Relaxed crystal structures

FeNi2Cu (P4/mmm), relaxed in r2SCAN:
{"group": "P4/mmm", "cell": {"a": 3.638, "c": 3.362}, "sites": [["Cu", "1a", 0, 0, 0], ["Fe", "1c", 0.5, 0.5, 0], ["Ni", "2e", 0, 0.5, 0.5]]}

CoNi6Cu (Fm-3m), relaxed in r2SCAN:
{"group": "Fm-3m", "cell": {"a": 6.983}, "sites": [["Cu", "4a", 0, 0, 0], ["Co", "4b", 0.5, 0.5, 0.5], ["Ni", "24d", 0, 0.25, 0.25]]}

Co4Ni3Cu (I4/mmm), relaxed in r2SCAN:
{"group": "I4/mmm", "cell": {"a": 4.865, "c": 7.292}, "sites": [["Cu", "2a", 0, 0, 0], ["Ni", "2b", 0, 0, 0.5], ["Ni", "4c", 0, 0.5, 0], ["Co", "8f", 0.25, 0.25, 0.25]]}

CoNi2Cu (R-3m), relaxed in r2SCAN:
{"group": "R-3m", "cell": {"a": 2.47, "c": 24.481}, "sites": [["Cu", "3a", 0, 0, 0], ["Co", "3b", 0, 0, 0.5], ["Ni", "6c", 0, 0, 0.2485]]}

Co4Ni3Cu (P-6m2), relaxed in r2SCAN:
{"group": "P-6m2", "cell": {"a": 4.941, "c": 4.067}, "sites": [["Cu", "1a", 0, 0, 0], ["Ni", "3j", 0.4998, 0.5002, 0], ["Co", "1d", "1/3", "2/3", 0.5], ["Co", "3k", 0.8321, 0.1679, 0.5]]}

MnNi6Cu (Fm-3m), relaxed in r2SCAN:
{"group": "Fm-3m", "cell": {"a": 7.05}, "sites": [["Cu", "4a", 0, 0, 0], ["Mn", "4b", 0.5, 0.5, 0.5], ["Ni", "24d", 0, 0.25, 0.25]]}

FeNi6Cu (Fm-3m), relaxed in r2SCAN:
{"group": "Fm-3m", "cell": {"a": 7.012}, "sites": [["Cu", "4a", 0, 0, 0], ["Fe", "4b", 0.5, 0.5, 0.5], ["Ni", "24d", 0, 0.25, 0.25]]}

Co4Ni4Cu (I4/mmm), relaxed in r2SCAN:
{"group": "I4/mmm", "cell": {"a": 7.465, "c": 3.47}, "sites": [["Cu", "2a", 0, 0, 0], ["Ni", "8h", 0.3306, 0.3306, 0], ["Co", "8i", 0.3391, 0, 0]]}

Ni8Cu (I4/mmm), relaxed in r2SCAN:
{"group": "I4/mmm", "cell": {"a": 7.402, "c": 3.483}, "sites": [["Cu", "2a", 0, 0, 0], ["Ni", "8h", 0.331, 0.331, 0], ["Ni", "8i", 0.3348, 0, 0]]}
